Relaxed structures: amorphous Si35C32N25H8 at 2.768 g/cm³

A learned potential made each cell by melting and quenching, and DFT then relaxed it at 0 K.

A cell of the glass, at a fixed density (C33H8N26Si36), relaxed in r2SCAN+rVV10:
103
Lattice="10.2205 0 0 0 10.2205 0 0 0 10.2205" pbc="T T T"
C 1.351 6.13 0.228
N 4.55 6.224 0.292
N 9.433 2.386 0.367
H 0.794 7.077 0.41
H 2.657 9.297 0.444
C 4.778 8.824 0.492
C 6.786 1.599 0.741
Si 0.832 2.451 0.948
H 4.82 6.946 0.969
Si 4.998 4.755 1.133
N 6.763 4.56 1.198
C 7.726 8.172 1.196
H 7.134 7.244 1.353
C 3.824 1.629 1.529
Si 8.351 1.885 1.624
N 1.038 0.947 1.857
Si 0.946 5.427 1.954
Si 5.554 1.289 2.1
N 1.066 3.67 2.241
N 9.442 5.893 2.256
N 8.564 0.35 2.384
Si 9.094 7.584 2.362
Si 4.604 8.785 2.384
Si 2.619 0.71 2.504
N 3.968 4.534 2.474
Si 8 4.779 2.456
Si 7.374 9.376 2.57
N 0.181 8.659 2.771
N 2.965 9.235 2.767
N 5.801 9.94 2.846
Si 10.147 0.201 2.954
Si 3.847 2.844 3.007
N 2.029 6.502 2.95
C 8.63 3.08 3.067
N 4.938 7.207 3.155
N 5.458 2.43 3.436
Si 1.713 8.161 3.382
Si 3.615 5.913 3.482
Si 0.197 2.99 3.744
N 7.889 8.084 3.744
N 7.112 5.42 3.836
N 2.865 1.694 3.949
Si 6.431 6.975 4.117
N 0.175 1.234 4.384
C 8.01 2.775 4.435
C 7.516 1.6 5.065
Si 5.804 2.313 5.11
C 0.49 4.265 5.087
Si 7.481 4.384 5.189
C 3.515 5.375 5.169
C 1.525 8.522 5.243
C 7.574 0.26 5.322
Si 8.525 8.902 5.355
Si 3.078 0.918 5.507
C 2.823 9.192 5.702
C 9.662 4.633 5.809
Si 1.804 5.411 5.835
C 6.103 7.39 5.928
C 0.161 9.106 5.948
N 4.64 1.38 6
C 1.271 7.245 6.029
Si 0.245 0.836 6.149
C 6.049 3.839 6.192
Si 4.984 5.379 6.202
C 5.099 8.405 6.222
C 8.624 5.149 6.406
C 3.688 8.296 6.353
N 1.835 1.387 6.65
C 7.438 8.049 6.595
Si 6.462 9.674 6.645
C 0.341 7.862 6.855
C 6.257 3.065 7.467
Si 2.987 6.791 7.529
N 1.862 5.319 7.577
C 9.504 1.374 7.692
Si 5.124 1.594 7.658
C 4.587 5.862 7.881
C 6.188 0.296 8.172
Si 8.13 4.984 8.186
C 10.013 7.435 8.187
C 8.77 0.397 8.31
Si 2.05 1.411 8.388
H 4.269 4.953 8.409
Si 8.127 7.866 8.363
C 7.276 3.397 8.504
N 3.739 1.587 8.62
Si 0.618 5.685 8.731
N 7.321 6.329 8.829
H 1.494 0.146 8.904
Si 9.152 2.777 8.869
N 9.634 4.487 8.869
H 0.216 8.184 8.889
Si 5.674 6.722 9.043
H 3.449 9.178 9.098
Si 7.371 0.302 9.516
N 1.871 2.575 9.815
Si 2.921 6.955 9.858
C 5.832 8.44 9.87
C 7.342 8.718 10.027
Si 3.591 2.384 10.112
N 4.803 3.595 10.136
C 3.418 8.752 10.103
Si 6.508 3.25 10.192

A cell of the glass, at a fixed density (C35H9N27Si38), relaxed in r2SCAN+rVV10:
109
Lattice="10.3996 0 0 0 10.3996 0 0 0 10.3996" pbc="T T T"
Si 7.324 8.762 0.13
Si 2.389 0.466 0.3
C 1.234 4.712 0.332
C 4.674 2.156 0.422
N 8.926 4.491 0.408
Si 7.831 5.814 0.403
C 1.64 6.106 0.53
N 8.44 7.464 0.483
Si 3.219 7.613 0.487
Si 9.719 0.197 0.612
N 4.784 6.867 0.573
Si 8.222 2.906 0.743
C 1.822 3.564 0.784
C 3.127 9.333 0.996
C 5.534 2.668 1.123
H 6.476 8.957 1.305
N 9.295 1.722 1.484
C 2.161 6.731 1.648
N 10.174 9.286 1.668
N 6.949 5.932 1.827
C 2.5 1.478 1.9
C 6.664 3.055 1.934
C 2.479 3.011 2.013
Si 9.245 7.756 2.002
H 3.521 3.378 2.101
Si 5.523 6.796 2.183
C 3.296 9.557 2.337
N 10.049 6.295 2.578
C 3.232 0.622 2.656
Si 6.528 4.695 2.908
N 6.197 0.307 3.081
Si 9.618 2.032 3.169
N 4.974 5.46 3.24
Si 1.298 6.691 3.214
N 5.637 8.125 3.327
Si 6.667 1.922 3.425
N 10.38 3.558 3.441
Si 10.333 9.538 3.385
C 8.633 8.57 3.639
Si 1.712 3.606 3.654
Si 9.509 5.061 3.676
Si 4.627 0.707 3.774
N 0.223 0.778 3.843
Si 6.909 9.292 3.832
Si 4.083 8.53 4.035
N 7.811 4.796 4.054
N 8.186 2.077 4.154
C 0.96 8.216 4.225
C 2.059 5.335 4.3
N 5.172 2.22 4.36
Si 3.891 5.625 4.591
N 2.324 2.45 4.849
N 4.074 9.974 4.963
Si 9.536 7.651 5.074
N 3.905 7.261 5.245
Si 1.053 1.32 5.308
C 9.805 5.762 5.394
Si 3.939 2.666 5.509
H 9.084 10.343 5.531
H 6.192 0.358 5.734
C 6.969 9.993 5.666
H 5.504 4.38 5.761
Si 8.083 5.083 5.758
Si 8.474 2.09 5.882
C 4.409 4.408 5.868
Si 1.182 5.564 6.001
Si 0.991 8.54 6.054
C 8.277 0.269 6.201
C 10.211 2.126 6.366
C 7.177 6.445 6.363
C 6.992 7.666 6.436
C 1.504 10.284 6.479
Si 3.375 10.312 6.514
C 6.606 8.931 6.598
N 3.946 1.517 6.86
C 7.844 3.644 6.909
Si 3.617 7.449 6.996
C 1.767 7.133 7.111
C 1.496 4.252 7.314
H 8.819 3.843 7.442
N 3.988 9.077 7.598
C 8.769 0.051 7.655
Si 4.233 4.662 7.668
Si 0.241 0.545 7.775
Si 0.175 3.088 7.836
H 9.675 6.363 7.759
H 8.703 9.388 7.942
C 2.57 4.093 8.136
N 4.534 6.343 8.05
Si 5.656 9.329 8.072
N 5.284 3.44 8.336
Si 4.756 1.78 8.361
N 6 0.572 8.508
C 1.272 6.837 8.524
Si 6.921 3.818 8.585
C 10.241 6.383 8.695
Si 7.649 0.838 8.988
C 0.841 1.869 9.021
N 6.277 8.256 9.248
H 9.744 7.116 9.337
N 6.838 5.425 9.42
Si 5.58 6.668 9.392
N 7.711 2.506 9.52
Si 2.293 2.883 9.527
Si 10.174 4.692 9.573
C 0.725 0.53 9.75
C 2.011 6.835 9.684
C 3.683 1.681 9.888
N 8.18 10.223 10.281

A cell of the glass, at a fixed density (C33H8N26Si36), relaxed in r2SCAN+rVV10:
103
Lattice="10.2205 0 0 0 10.2205 0 0 0 10.2205" pbc="T T T"
N 7.734 8.367 0.033
N 1.763 0.858 0.208
N 4.754 8.536 0.208
Si 0.848 9.663 0.221
N 1.928 8.312 0.266
Si 0.5 3.9 0.377
N 4.901 1.002 0.708
Si 3.78 2.339 0.702
Si 8.171 2.779 0.887
C 6.037 3.828 0.944
Si 4.108 5.647 0.884
Si 6.257 8 0.928
C 6.762 5.139 0.966
C 8.093 1.075 1.074
C 0.608 5.65 1.263
C 9.976 6.762 1.278
Si 3.369 8.345 1.331
C 2 1.701 1.38
C 4.585 3.845 1.36
C 5.882 6.246 1.482
C 0.697 2.5 1.741
N 0.077 9.672 1.739
C 7.268 3.986 1.902
Si 9.578 0.997 2.088
Si 5.254 0.155 2.226
C 3.406 6.719 2.285
N 6.349 9.051 2.288
N 3.595 9.678 2.414
Si 10.015 8.21 2.583
H 0.831 2.995 2.718
Si 1.812 5.804 2.721
Si 2.609 0.793 2.851
Si 4.079 3.579 3.104
Si 5.085 6.284 3.211
N 8.527 7.668 3.324
N 3.777 1.907 3.444
C 2.481 4.314 3.464
N 5.978 0.933 3.646
N 9.144 0.727 3.714
Si 7.044 8.459 3.744
Si 7.009 4.007 3.8
C 0.979 7.919 4.023
C 5.25 4.582 4.149
C 0.738 6.459 4.115
Si 7.553 0.928 4.341
N 5.969 7.277 4.331
N 8.395 4.901 4.424
Si 9.111 6.443 4.41
C 1.839 0.536 4.54
Si 4.629 1.114 4.699
N 7.537 2.634 4.836
C 2.41 4.254 4.824
C 1.986 8.353 4.878
Si 0.097 0.845 4.977
H 2.207 1.461 4.98
N 7.441 9.523 5.095
C 2.55 9.629 5.073
C 0.191 2.58 5.345
Si 8.967 3.537 5.327
C 4.87 4.659 5.627
Si 1.721 5.827 5.62
C 2.793 7.383 5.626
C 3.874 9.53 5.673
N 9.018 7.111 6.031
Si 5.639 7.179 6.037
C 3.974 7.999 5.967
Si 3.544 3.569 6.128
N 4.205 1.901 6.18
Si 8.584 8.822 6.253
N 9.843 10.027 6.318
C 5.756 5.385 6.497
H 7.774 1.784 6.827
Si 0.841 3.112 6.878
H 6.505 7.982 6.913
Si 4.452 0.469 7.138
N 9.563 4.252 7.121
Si 10.037 6.079 7.063
N 2.285 3.982 7.333
C 6.341 5.11 7.636
H 8.066 8.828 7.622
Si 9.831 0.673 7.816
C 8.16 1.662 7.845
N 0.994 1.708 7.89
C 5.967 0.267 8.23
Si 8.486 3.528 8.353
H 0.055 7.924 8.38
N 3.428 0.124 8.477
C 7.231 0.682 8.552
C 7.217 4.816 8.581
C 10.204 6.879 8.737
Si 2.331 1.354 8.906
Si 2.431 4.141 9.067
N 9.816 9.9 9.244
N 3.333 2.696 9.306
H 6.548 6.399 9.571
Si 4.771 10.053 9.596
C 2.993 5.728 9.668
C 7.313 5.655 9.839
Si 1.544 6.762 9.836
N 9.16 3.532 9.923
Si 8.753 6.936 10.026
Si 8.189 10.062 9.969
H 6.215 3.271 10.219

A cell of the glass, at a fixed density (C34H9N27Si38), relaxed in r2SCAN+rVV10:
108
Lattice="10.3774 0 0 0 10.3774 0 0 0 10.3774" pbc="T T T"
N 7.385 5.211 0.025
C 2.205 6.045 0.107
Si 6.651 6.787 0.219
N 1.321 2.739 0.431
Si 6.54 3.73 0.39
C 0.603 8.893 0.415
H 1.504 8.307 0.6
C 4.755 6.495 0.693
C 9.207 0.742 1.028
C 8.011 8.003 0.985
Si 7.601 9.88 1.02
H 4.417 7.432 1.157
C 5.021 4.122 1.27
H 9.564 4.613 1.291
H 0.611 5.786 1.516
C 1.692 5.948 1.566
N 4.627 1.252 1.676
C 4.7 5.358 1.728
Si 0.307 10.13 1.741
N 7.093 2.803 1.797
N 1.759 0.692 1.978
H 1.765 6.967 1.974
Si 1.31 2.401 2.098
Si 8.507 1.909 2.345
Si 5.408 2.674 2.288
Si 3.342 0.384 2.593
Si 8.204 8.186 2.937
N 3.925 9.191 2.928
C 7.193 9.907 2.892
C 10.032 2.782 2.98
N 2.479 3.288 2.959
Si 2.416 5.006 3.042
C 4.122 5.581 2.983
H 8.194 4.952 3.36
C 7.776 0.767 3.545
C 7.053 6.78 3.532
Si 5.615 9.209 3.624
C 5.77 7.377 3.679
C 4.46 6.712 3.821
Si 10.336 9.223 3.822
N 4.972 2.784 3.889
C 7.376 5.462 3.867
N 1.297 8.006 3.944
Si 3.07 8.101 4.032
C 10.322 3.36 4.189
N 3.066 0.925 4.259
Si 3.339 2.593 4.261
H 1.001 3.405 4.362
N 1.795 5.482 4.637
H 9.679 6.464 4.567
C 7.337 1.45 4.783
C 6.7 4.767 5.03
Si 0.687 6.748 4.986
Si 6.116 2.914 5.084
N 5.667 9.682 5.317
C 0.464 10.366 5.315
Si 5.143 5.818 5.378
C 9.68 3.687 5.478
N 3.194 8.739 5.638
Si 2.4 10.349 5.556
Si 8.684 2.058 5.81
N 3.064 3.285 5.774
C 10.173 0.949 6.015
Si 2.061 4.619 6.13
Si 6.426 0.579 6.156
Si 8.172 4.648 6.192
Si 4.783 8.618 6.338
N 5.475 7.06 6.528
C 5.454 2.127 6.701
C 0.435 3.798 6.661
N 0.565 6.907 6.739
N 2.886 0.756 7.006
Si 3.655 2.305 7.05
N 8.134 6.093 7.183
C 7.93 3.115 7.302
N 2.898 5.664 7.277
Si 0.264 2.012 7.457
H 0.055 4.433 7.47
C 7.393 10.059 7.535
Si 6.45 6.338 7.749
Si 9.552 6.888 7.794
Si 1.925 6.991 7.92
N 4.787 9.299 7.92
C 8.472 9.486 7.901
Si 6.228 3.11 8.046
N 5.579 4.799 8.059
C 9.025 2.774 8.188
N 2.109 8.773 8.308
Si 3.306 10.032 8.293
C 9.444 8.71 8.439
N 3.207 3.183 8.528
Si 3.843 4.914 8.588
Si 6.235 9.174 8.8
C 0.851 1.042 8.917
N 6.599 7.504 9.01
Si 0.727 9.549 9.031
C 9.177 3.159 9.5
C 10.092 6.218 9.519
C 1.249 6.267 9.488
N 3.596 0.729 9.628
Si 2.362 2.027 9.584
N 6.033 2.458 9.642
C 3.64 6.037 10.054
Si 10.198 1.872 10.224
Si 9.083 4.811 10.283
Si 9.526 7.853 10.323
N 6.248 10.081 10.267
Si 5.132 1.062 10.373

A cell of the glass, at a fixed density (C34H8N26Si37), relaxed in r2SCAN+rVV10:
105
Lattice="10.2967 0 0 0 10.2967 0 0 0 10.2967" pbc="T T T"
C 8.335 3.502 0.001
N 1.565 2.094 0.219
Si 4.957 5.02 0.264
C 8.677 6.549 0.297
Si 4.172 7.969 0.266
H 9.234 0.275 0.392
Si 1.776 3.89 0.46
H 0.801 7.089 0.525
C 7.313 6.538 0.692
Si 9.296 4.865 0.85
N 1.017 9.587 1.216
Si 1.646 0.937 1.601
N 6.359 2.42 1.713
N 6.999 9.837 1.693
C 7.086 7.049 1.975
N 4.267 8.115 2.012
N 3.159 0.553 2.144
C 4.985 5.159 2.128
Si 8.022 8.646 2.323
C 1.839 4.435 2.389
Si 0.749 8.485 2.553
Si 6.622 0.935 2.669
N 0.452 1.664 2.739
C 9.584 4.762 2.743
Si 5.379 6.94 2.71
Si 5.873 3.694 2.825
Si 0.681 6.049 2.945
Si 3.539 4.348 2.985
Si 3.491 9.441 2.958
N 9.477 9.169 3.057
Si 0.711 3.293 3.424
Si 9.613 0.64 3.641
N 2.094 8.638 3.695
C 5.221 0.786 3.83
N 7.902 1.012 3.807
C 4.45 3.134 3.762
Si 8.241 5.162 3.868
N 6.966 4.111 4.078
C 4.553 1.867 4.338
C 5.817 7.436 4.494
C 4.648 9.804 4.461
N 0.672 6.68 4.625
C 5.61 8.723 4.877
Si 2.131 7.559 5.069
N 8.425 6.181 5.232
C 1.158 3.429 5.297
C 9.857 1.024 5.356
N 3.073 6.116 5.388
Si 8.072 1.144 5.593
C 4.047 1.606 5.695
C 4.226 0.131 5.797
Si 6.391 3.567 5.815
Si 6.84 6.575 5.848
H 6.145 9.051 5.767
Si 9.916 6.793 6.005
N 7.903 2.816 6.141
Si 2.148 1.966 6.196
Si 1.932 4.893 6.191
Si 9.7 3.053 6.301
N 5.917 5.174 6.33
C 0.579 0.831 6.404
Si 4.294 5.739 6.605
N 2.109 8.366 6.636
C 5.102 2.324 6.734
N 9.681 8.39 6.73
C 4.448 9.899 7.044
Si 0.779 9.436 7.101
C 7.503 0.229 7.174
N 3.325 4.5 7.226
C 0.464 5.603 7.232
H 8.604 5.083 7.349
N 7.125 7.449 7.324
C 9.582 4.593 7.37
C 10.213 1.795 7.591
Si 8.199 8.774 7.593
Si 5.727 0.743 7.693
N 4.511 7.02 7.705
Si 3.546 8.474 7.7
N 2.583 2.138 7.931
Si 3.984 3.148 8.053
H 9.612 4.109 8.342
Si 8.643 1.181 8.402
Si 5.994 7.171 8.628
N 0.951 10.099 8.713
Si 1.271 1.54 8.853
Si 0.946 5.897 9.031
H 7.152 5.131 9.408
C 7.935 2.65 9.467
C 8.461 8.799 9.465
C 3.108 8.916 9.489
H 3.372 9.979 9.546
C 5.735 0.759 9.58
N 4.872 3.487 9.66
C 8.637 0.021 9.815
C 2.582 5.452 9.805
C 0.447 7.47 9.841
N 5.709 8.346 9.83
H 4.704 0.576 9.919
C 6.502 5.826 9.942
Si 1.369 9.019 9.93
C 9.264 7.624 9.989
N 0.33 4.62 10.142
C 3.643 6.176 10.203
Si 6.852 9.656 10.207
Si 6.078 2.369 10.29

A cell of the glass, at a fixed density (C34H9N27Si37), relaxed in r2SCAN+rVV10:
107
Lattice="10.325 0 0 0 10.325 0 0 0 10.325" pbc="T T T"
N 10.061 9.681 0.064
N 2.911 0.781 0.155
C 0.614 3.433 0.258
C 1.927 3.891 0.389
Si 7.402 4.59 0.414
N 7.136 6.353 0.631
C 4.349 7.109 0.715
Si 0.565 8.305 0.74
Si 9.934 0.921 0.774
C 5.632 4.117 1.033
Si 7.197 9.834 1.178
N 8.226 1.003 1.366
Si 5.634 5.96 1.402
N 5.485 10.155 1.416
Si 9.902 4.272 1.518
N 1.996 8.938 1.545
Si 2.267 0.317 1.717
N 8.304 3.747 1.722
Si 3.081 7.66 1.889
N 0.778 1.15 2.096
Si 2.27 4.476 2.125
C 10.115 7.225 2.071
N 2.079 6.281 2.161
Si 7.902 2.273 2.522
N 7.623 8.842 2.467
Si 5.452 3.872 2.832
C 0.787 6.563 2.754
Si 8.472 7.424 2.896
N 3.409 0.637 3.005
C 0.624 4.044 3.014
Si 4.779 9.798 2.999
C 3.616 3.74 3.232
C 6.024 5.652 3.209
N 4.16 8.165 3.153
Si 0.558 2.263 3.44
N 6.409 2.469 3.385
C 7.405 6.062 3.59
N 9.165 1.88 3.942
Si 3.299 2.061 4.063
Si 4.792 6.82 4.143
Si 7.695 9.458 4.095
C 9.107 0.39 4.247
Si 0.893 5.495 4.272
C 5.959 10.064 4.413
Si 3.237 5.146 4.547
C 8.078 5.635 4.701
C 8.832 8.021 4.677
C 10.205 10.069 4.738
Si 6.028 1.517 4.817
N 1.697 2.133 4.767
H 2.778 9.681 4.844
H 0.816 0.229 4.967
C 10.111 8.664 4.956
N 4.405 1.868 5.384
C 7.825 4.426 5.503
C 8.862 6.709 5.479
C 0.716 7.813 5.523
Si 8.658 2.692 5.587
C 5.525 7.362 5.645
C 0.094 6.426 5.729
H 3.754 4.547 5.798
C 2.808 9.197 5.816
N 7.314 1.686 5.932
Si 5.55 9.073 5.979
C 1.94 8.215 6.156
Si 1.367 2.521 6.462
C 7.024 4.732 6.543
N 9.997 2.309 6.649
C 3.872 9.597 6.774
Si 3.977 1.099 6.928
Si 5.868 6.193 6.898
H 6.579 9.499 6.985
N 1.578 4.1 7.088
H 9.977 8.652 7.311
Si 0.479 5.444 7.365
Si 8.54 6.835 7.389
N 2.402 1.575 7.533
Si 7.205 1.393 7.624
H 5.468 2.636 7.612
C 4.64 5.159 7.897
Si 2.283 7.788 7.909
C 5.418 1.591 7.998
N 9.211 5.345 8.024
N 9.361 8.212 7.991
C 3.868 8.772 8.034
N 6.971 6.887 8.117
Si 2.811 4.775 8.187
N 8.599 0.507 8.26
Si 9.46 2.029 8.315
N 1.811 6.19 8.29
N 7.957 2.788 8.351
Si 7.563 4.434 8.37
C 5.482 4.419 8.645
H 1.502 8.791 8.676
Si 8.877 9.405 9.106
C 4.471 8.988 9.242
Si 2.181 1.845 9.28
C 5.402 1.67 9.536
C 0.32 2.182 9.75
C 2.916 3.542 9.662
Si 6.702 7.479 9.703
H 6.434 1.706 9.923
Si 4.766 3.37 9.971
H 0.891 7.343 10.019
C 4.889 7.799 10.015
N 7.465 9.004 9.996
Si 4.592 0.229 10.276
